Relaxed structures from a DFT study of C2H6 adsorbed on fluorinated monoclinic HfO2(-111), with 18.3 F per nm²

They can include metastable forms and reference structures, such as a clean host or a free molecule. Learned potentials proposed many of the starting structures, and made any amorphous part.

A slab (C2F48H6Hf36O48), relaxed in r2SCAN+rVV10 with the first 48 atoms held:
140
Lattice="11.8704 0 0 -4.9449 11.0328 0 0 0 32" pbc="T T F"
F 9.338 1.95 5.002
F 3.736 5.632 5
F -1.868 9.308 5
F 0.893 5.012 5.549
F 6.496 1.331 5.55
F 7.156 8.689 5.55
F 2.478 2.905 5.79
F 8.741 6.584 5.793
F 3.136 10.257 5.793
F -0.059 2.375 5.91
F 6.208 6.051 5.912
F 0.603 9.726 5.913
F 7.902 3.656 6.112
F 2.297 7.333 6.113
F -3.308 11.009 6.113
F 10.588 0.273 6.436
F 4.982 3.952 6.436
F -0.624 7.63 6.437
O 4.238 0.622 6.831
Hf 9.644 2.478 6.787
O -1.368 4.301 6.831
Hf 4.039 6.155 6.787
O 4.898 7.978 6.832
Hf -1.566 9.832 6.787
Hf 6.326 0.195 7.047
Hf 0.721 3.875 7.045
Hf 6.986 7.552 7.046
Hf 3.796 2.488 7.232
Hf -1.809 6.166 7.234
Hf 4.457 9.844 7.234
F 8.348 0.873 7.5
F 2.743 4.551 7.499
F -2.862 8.229 7.502
Hf 0.484 0.349 7.714
Hf 6.749 4.027 7.713
Hf 1.143 7.705 7.713
F 1.806 2.053 7.871
O 5.873 2.157 7.941
F 8.072 5.729 7.873
O 0.267 5.835 7.941
F 2.467 9.407 7.875
O 6.533 9.512 7.942
O -0.677 2.062 8.205
O 5.588 5.74 8.205
O -0.017 9.419 8.206
O 8.494 3.226 8.455
O 2.889 6.904 8.455
O -2.716 10.583 8.455
O 3.811 2.913 9.172
O -1.794 6.59 9.172
O 4.472 10.27 9.171
O 6.6 0.202 9.479
O 0.998 3.88 9.48
O 7.261 7.556 9.478
O 0.211 0.251 9.816
O 6.477 3.929 9.816
O 0.872 7.605 9.816
Hf 5.504 1.972 10.089
Hf -0.101 5.65 10.089
Hf 6.163 9.327 10.089
O 4.211 0.419 10.272
Hf -0.292 2.311 10.297
O -1.394 4.097 10.268
Hf 5.973 5.988 10.297
O 4.87 7.774 10.268
Hf 0.368 9.666 10.297
O 9.633 1.685 10.536
Hf 8.53 3.47 10.513
O 4.026 5.361 10.537
Hf 2.925 7.147 10.513
O -1.58 9.039 10.533
Hf -2.681 10.824 10.513
Hf 8.343 0.132 10.715
Hf 2.739 3.807 10.719
Hf -2.868 7.486 10.716
O 1.762 1.85 10.988
O 8.026 5.529 10.988
O 2.421 9.207 10.986
O 7.245 1.904 11.33
O 1.64 5.579 11.335
O -3.968 9.257 11.329
O 4.433 2.864 11.643
O -1.173 6.543 11.638
O 5.09 10.217 11.638
O -0.26 2.554 12.352
O 6.003 6.232 12.354
O 0.394 9.9 12.352
O 2.645 0.037 12.605
O 8.919 3.728 12.606
O 3.312 7.404 12.608
F 0.167 0.05 12.937
O 2.368 3.617 12.862
F 6.438 3.731 12.936
O -3.238 7.301 12.857
F 0.834 7.403 12.942
O 3.026 10.977 12.855
Hf 1.49 1.753 13.085
Hf 7.759 5.437 13.084
Hf 2.151 9.114 13.083
F 5.503 1.206 13.308
F -0.11 4.897 13.314
F 6.155 8.572 13.314
Hf 4.451 3.281 13.579
Hf -1.16 6.964 13.576
Hf 5.103 10.637 13.575
Hf 7.522 1.897 13.767
Hf 1.918 5.576 13.758
Hf -3.691 9.256 13.765
O 9.613 1.475 13.963
Hf -1.408 3.301 14.035
O 4.006 5.148 13.962
Hf 4.856 6.976 14.04
O -1.601 8.831 13.973
Hf -0.75 10.655 14.034
F 3.262 1.808 14.358
F -2.354 5.508 14.379
F 3.905 9.185 14.378
F 0.341 2.123 14.692
F 6.606 5.801 14.693
F 1.001 9.48 14.69
F 8.325 3.385 14.91
F 2.722 7.053 14.915
F -2.898 10.746 14.908
F 5.805 2.842 15
F 0.167 6.55 15.016
F 6.435 10.221 15.013
F 7.373 0.744 15.256
F 1.73 4.437 15.251
F 8.02 8.11 15.256
F 4.511 0.146 15.819
F -1.093 3.826 15.819
F 5.195 7.542 15.807
H 3.373 2.99 16.58
H 5.175 4.841 16.654
H 3.577 5.439 17.132
C 4.378 4.745 17.395
C 3.872 3.314 17.497
H 4.681 2.609 17.693
H 3.132 3.213 18.293
H 4.8 5.085 18.342

A slab (C2F48H6Hf36O48), relaxed in r2SCAN+rVV10 with the first 48 atoms held:
140
Lattice="11.8704 0 0 -4.9449 11.0328 0 0 0 32" pbc="T T F"
F 9.338 1.95 5.002
F 3.736 5.632 5
F -1.868 9.308 5
F 0.893 5.012 5.549
F 6.496 1.331 5.55
F 7.156 8.689 5.55
F 2.478 2.905 5.79
F 8.741 6.584 5.793
F 3.136 10.257 5.793
F -0.059 2.375 5.91
F 6.208 6.051 5.912
F 0.603 9.726 5.913
F 7.902 3.656 6.112
F 2.297 7.333 6.113
F -3.308 11.009 6.113
F 10.588 0.273 6.436
F 4.982 3.952 6.436
F -0.624 7.63 6.437
O 4.238 0.622 6.831
Hf 9.644 2.478 6.787
O -1.368 4.301 6.831
Hf 4.039 6.155 6.787
O 4.898 7.978 6.832
Hf -1.566 9.832 6.787
Hf 6.326 0.195 7.047
Hf 0.721 3.875 7.045
Hf 6.986 7.552 7.046
Hf 3.796 2.488 7.232
Hf -1.809 6.166 7.234
Hf 4.457 9.844 7.234
F 8.348 0.873 7.5
F 2.743 4.551 7.499
F -2.862 8.229 7.502
Hf 0.484 0.349 7.714
Hf 6.749 4.027 7.713
Hf 1.143 7.705 7.713
F 1.806 2.053 7.871
O 5.873 2.157 7.941
F 8.072 5.729 7.873
O 0.267 5.835 7.941
F 2.467 9.407 7.875
O 6.533 9.512 7.942
O -0.677 2.062 8.205
O 5.588 5.74 8.205
O -0.017 9.419 8.206
O 8.494 3.226 8.455
O 2.889 6.904 8.455
O -2.716 10.583 8.455
O 3.811 2.912 9.174
O -1.794 6.59 9.171
O 4.472 10.271 9.171
O 6.6 0.204 9.48
O 0.998 3.88 9.482
O 7.261 7.557 9.477
O 0.211 0.251 9.816
O 6.476 3.928 9.816
O 0.871 7.604 9.815
Hf 5.504 1.972 10.092
Hf -0.103 5.65 10.09
Hf 6.164 9.327 10.088
O 4.212 0.42 10.274
Hf -0.291 2.311 10.298
O -1.394 4.097 10.268
Hf 5.972 5.989 10.296
O 4.87 7.774 10.264
Hf 0.367 9.666 10.297
O 9.632 1.684 10.537
Hf 8.53 3.47 10.514
O 4.025 5.361 10.536
Hf 2.925 7.149 10.511
O -1.581 9.039 10.532
Hf -2.681 10.825 10.513
Hf 8.343 0.13 10.716
Hf 2.74 3.805 10.72
Hf -2.868 7.487 10.715
O 1.762 1.849 10.989
O 8.025 5.53 10.986
O 2.419 9.207 10.985
O 7.246 1.903 11.333
O 1.64 5.579 11.339
O -3.968 9.258 11.331
O 4.432 2.864 11.649
O -1.175 6.544 11.636
O 5.091 10.216 11.638
O -0.259 2.553 12.353
O 6.004 6.238 12.35
O 0.392 9.894 12.353
O 2.648 0.041 12.607
O 8.918 3.731 12.605
O 3.314 7.411 12.6
F 0.168 0.048 12.94
O 2.367 3.613 12.86
F 6.435 3.737 12.93
O -3.24 7.302 12.856
F 0.83 7.401 12.939
O 3.026 10.97 12.854
Hf 1.491 1.754 13.089
Hf 7.757 5.437 13.083
Hf 2.149 9.11 13.085
F 5.498 1.199 13.299
F -0.121 4.899 13.308
F 6.155 8.572 13.319
Hf 4.453 3.285 13.586
Hf -1.165 6.963 13.575
Hf 5.102 10.637 13.575
Hf 1.911 5.574 13.741
Hf 7.52 1.893 13.765
Hf -3.691 9.258 13.764
O 3.998 5.156 13.939
O 9.613 1.474 13.956
Hf -1.41 3.3 14.036
Hf 4.851 6.979 14.03
O -1.606 8.831 13.976
Hf -0.75 10.654 14.034
F 3.26 1.819 14.373
F -2.361 5.51 14.381
F 3.911 9.177 14.38
F 0.337 2.118 14.693
F 6.598 5.794 14.689
F 0.997 9.478 14.692
F 8.33 3.378 14.909
F 2.701 7.06 14.895
F -2.9 10.747 14.909
F 5.833 2.817 14.983
F 0.154 6.551 15.016
F 6.429 10.22 15.016
F 7.385 0.728 15.249
F 1.707 4.436 15.232
F 8.009 8.109 15.255
F 4.514 0.154 15.817
F -1.093 3.828 15.819
F 5.154 7.48 15.825
H 3.7 3.656 16.422
H 5.103 4.733 16.658
C 4.289 4.21 17.164
H 2.965 5.929 17.274
H 4.744 3.461 17.813
C 3.399 5.175 17.931
H 2.577 4.65 18.421
H 3.97 5.699 18.698

A slab (C2F48H6Hf36O48), relaxed in r2SCAN+rVV10 with the first 48 atoms held:
140
Lattice="11.8704 0 0 -4.9449 11.0328 0 0 0 32" pbc="T T F"
F 9.338 1.95 5.002
F 3.736 5.632 5
F -1.868 9.308 5
F 0.893 5.012 5.549
F 6.496 1.331 5.55
F 7.156 8.689 5.55
F 2.478 2.905 5.79
F 8.741 6.584 5.793
F 3.136 10.257 5.793
F -0.059 2.375 5.91
F 6.208 6.051 5.912
F 0.603 9.726 5.913
F 7.902 3.656 6.112
F 2.297 7.333 6.113
F -3.308 11.009 6.113
F 10.588 0.273 6.436
F 4.982 3.952 6.436
F -0.624 7.63 6.437
O 4.238 0.622 6.831
Hf 9.644 2.478 6.787
O -1.368 4.301 6.831
Hf 4.039 6.155 6.787
O 4.898 7.978 6.832
Hf -1.566 9.832 6.787
Hf 6.326 0.195 7.047
Hf 0.721 3.875 7.045
Hf 6.986 7.552 7.046
Hf 3.796 2.488 7.232
Hf -1.809 6.166 7.234
Hf 4.457 9.844 7.234
F 8.348 0.873 7.5
F 2.743 4.551 7.499
F -2.862 8.229 7.502
Hf 0.484 0.349 7.714
Hf 6.749 4.027 7.713
Hf 1.143 7.705 7.713
F 1.806 2.053 7.871
O 5.873 2.157 7.941
F 8.072 5.729 7.873
O 0.267 5.835 7.941
F 2.467 9.407 7.875
O 6.533 9.512 7.942
O -0.677 2.062 8.205
O 5.588 5.74 8.205
O -0.017 9.419 8.206
O 8.494 3.226 8.455
O 2.889 6.904 8.455
O -2.716 10.583 8.455
O 3.81 2.913 9.172
O -1.794 6.59 9.172
O 4.472 10.27 9.171
O 6.6 0.202 9.479
O 0.998 3.88 9.481
O 7.26 7.556 9.478
O 0.211 0.251 9.816
O 6.476 3.929 9.815
O 0.872 7.605 9.816
Hf 5.504 1.972 10.089
Hf -0.102 5.65 10.09
Hf 6.163 9.327 10.089
O 4.211 0.419 10.273
Hf -0.292 2.311 10.297
O -1.394 4.097 10.268
Hf 5.973 5.988 10.298
O 4.87 7.774 10.268
Hf 0.367 9.666 10.297
O 9.632 1.685 10.536
Hf 8.53 3.47 10.513
O 4.026 5.361 10.536
Hf 2.925 7.147 10.513
O -1.58 9.038 10.532
Hf -2.681 10.823 10.513
Hf 8.343 0.132 10.715
Hf 2.739 3.807 10.719
Hf -2.868 7.486 10.716
O 1.762 1.85 10.988
O 8.026 5.529 10.988
O 2.42 9.207 10.986
O 7.245 1.904 11.33
O 1.64 5.579 11.336
O -3.968 9.256 11.33
O 4.432 2.863 11.643
O -1.173 6.543 11.638
O 5.09 10.217 11.638
O -0.261 2.553 12.352
O 6.004 6.233 12.354
O 0.393 9.9 12.352
O 2.644 0.036 12.605
O 8.918 3.728 12.606
O 3.312 7.405 12.608
F 0.166 0.05 12.938
O 2.367 3.615 12.862
F 6.436 3.731 12.936
O -3.238 7.299 12.857
F 0.834 7.403 12.942
O 3.026 10.977 12.854
Hf 1.489 1.752 13.084
Hf 7.757 5.436 13.086
Hf 2.151 9.114 13.083
F 5.502 1.206 13.308
F -0.111 4.897 13.314
F 6.154 8.572 13.314
Hf 4.45 3.281 13.58
Hf -1.16 6.963 13.576
Hf 5.102 10.637 13.575
Hf 7.521 1.897 13.767
Hf 1.918 5.576 13.757
Hf -3.692 9.256 13.764
O 9.613 1.475 13.965
Hf -1.409 3.301 14.035
O 4.005 5.149 13.957
Hf 4.855 6.976 14.039
O -1.602 8.83 13.973
Hf -0.751 10.654 14.034
F 3.261 1.807 14.359
F -2.355 5.507 14.379
F 3.904 9.185 14.379
F 0.341 2.123 14.692
F 6.603 5.798 14.693
F 1 9.48 14.691
F 8.323 3.385 14.909
F 2.722 7.052 14.915
F -2.898 10.744 14.909
F 5.803 2.842 15.001
F 0.165 6.55 15.016
F 6.434 10.22 15.013
F 1.728 4.438 15.25
F 7.372 0.744 15.255
F 8.019 8.109 15.255
F 4.511 0.147 15.819
F -1.094 3.826 15.82
F 5.194 7.54 15.806
H 3.371 2.985 16.581
H 5.177 4.832 16.672
H 3.574 5.438 17.119
C 4.368 4.744 17.401
C 3.855 3.315 17.504
H 4.658 2.61 17.72
H 3.101 3.222 18.287
H 4.773 5.089 18.354

A slab (C2F48H6Hf36O48), relaxed in r2SCAN+rVV10 with the first 48 atoms held:
140
Lattice="11.8704 0 0 -4.9449 11.0328 0 0 0 32" pbc="T T F"
F 9.338 1.95 5.002
F 3.736 5.632 5
F -1.868 9.308 5
F 0.893 5.012 5.549
F 6.496 1.331 5.55
F 7.156 8.689 5.55
F 2.478 2.905 5.79
F 8.741 6.584 5.793
F 3.136 10.257 5.793
F -0.059 2.375 5.91
F 6.208 6.051 5.912
F 0.603 9.726 5.913
F 7.902 3.656 6.112
F 2.297 7.333 6.113
F -3.308 11.009 6.113
F 10.588 0.273 6.436
F 4.982 3.952 6.436
F -0.624 7.63 6.437
O 4.238 0.622 6.831
Hf 9.644 2.478 6.787
O -1.368 4.301 6.831
Hf 4.039 6.155 6.787
O 4.898 7.978 6.832
Hf -1.566 9.832 6.787
Hf 6.326 0.195 7.047
Hf 0.721 3.875 7.045
Hf 6.986 7.552 7.046
Hf 3.796 2.488 7.232
Hf -1.809 6.166 7.234
Hf 4.457 9.844 7.234
F 8.348 0.873 7.5
F 2.743 4.551 7.499
F -2.862 8.229 7.502
Hf 0.484 0.349 7.714
Hf 6.749 4.027 7.713
Hf 1.143 7.705 7.713
F 1.806 2.053 7.871
O 5.873 2.157 7.941
F 8.072 5.729 7.873
O 0.267 5.835 7.941
F 2.467 9.407 7.875
O 6.533 9.512 7.942
O -0.677 2.062 8.205
O 5.588 5.74 8.205
O -0.017 9.419 8.206
O 8.494 3.226 8.455
O 2.889 6.904 8.455
O -2.716 10.583 8.455
O 3.811 2.913 9.172
O -1.794 6.59 9.172
O 4.472 10.27 9.171
O 6.6 0.203 9.478
O 0.997 3.88 9.481
O 7.262 7.556 9.479
O 0.211 0.251 9.816
O 6.476 3.929 9.816
O 0.871 7.605 9.815
Hf 5.504 1.972 10.088
Hf -0.102 5.65 10.09
Hf 6.164 9.327 10.089
O 4.211 0.419 10.271
Hf -0.292 2.31 10.298
O -1.394 4.097 10.27
Hf 5.973 5.989 10.297
O 4.87 7.775 10.264
Hf 0.367 9.666 10.296
O 9.632 1.684 10.536
Hf 8.53 3.47 10.514
O 4.026 5.361 10.537
Hf 2.925 7.149 10.512
O -1.58 9.038 10.533
Hf -2.681 10.824 10.513
Hf 8.343 0.131 10.715
Hf 2.738 3.807 10.718
Hf -2.868 7.486 10.717
O 1.761 1.849 10.989
O 8.027 5.528 10.988
O 2.418 9.209 10.984
O 7.244 1.903 11.331
O 1.64 5.58 11.336
O -3.967 9.257 11.332
O 4.43 2.86 11.642
O -1.173 6.543 11.639
O 5.091 10.217 11.639
O 6.009 6.242 12.35
O -0.263 2.549 12.353
O 0.392 9.898 12.352
O 2.65 0.043 12.608
O 8.916 3.726 12.607
O 3.314 7.416 12.602
F 0.169 0.047 12.942
O 2.364 3.613 12.857
F 6.433 3.736 12.927
O -3.237 7.3 12.858
F 0.834 7.402 12.944
O 3.026 10.975 12.854
Hf 1.49 1.753 13.089
Hf 7.756 5.436 13.086
Hf 2.15 9.115 13.084
F 5.496 1.204 13.302
F -0.113 4.892 13.312
F 6.155 8.573 13.319
Hf 4.447 3.281 13.576
Hf -1.16 6.962 13.576
Hf 5.102 10.638 13.576
Hf 7.519 1.898 13.762
Hf 1.914 5.571 13.753
Hf -3.69 9.254 13.766
O 4.004 5.155 13.921
O 9.61 1.474 13.965
Hf -1.411 3.299 14.036
Hf 4.854 6.98 14.031
O -1.602 8.829 13.976
Hf -0.75 10.654 14.036
F 3.255 1.824 14.378
F -2.356 5.506 14.379
F 3.909 9.181 14.382
F 0.337 2.12 14.694
F 6.595 5.79 14.689
F 0.998 9.478 14.692
F 8.322 3.384 14.909
F 2.72 7.046 14.907
F -2.896 10.743 14.91
F 5.812 2.836 14.986
F 0.167 6.539 15.015
F 6.431 10.22 15.017
F 7.371 0.741 15.25
F 1.747 4.426 15.244
F 8.01 8.106 15.256
F 4.516 0.157 15.817
F -1.093 3.829 15.818
F 5.167 7.491 15.821
H 4.118 4.694 16.444
H 6.539 4.208 17.091
H 4.275 3.097 17.197
C 4.383 4.171 17.367
C 5.792 4.531 17.818
H 5.899 5.608 17.947
H 3.634 4.463 18.104
H 6.031 4.052 18.768
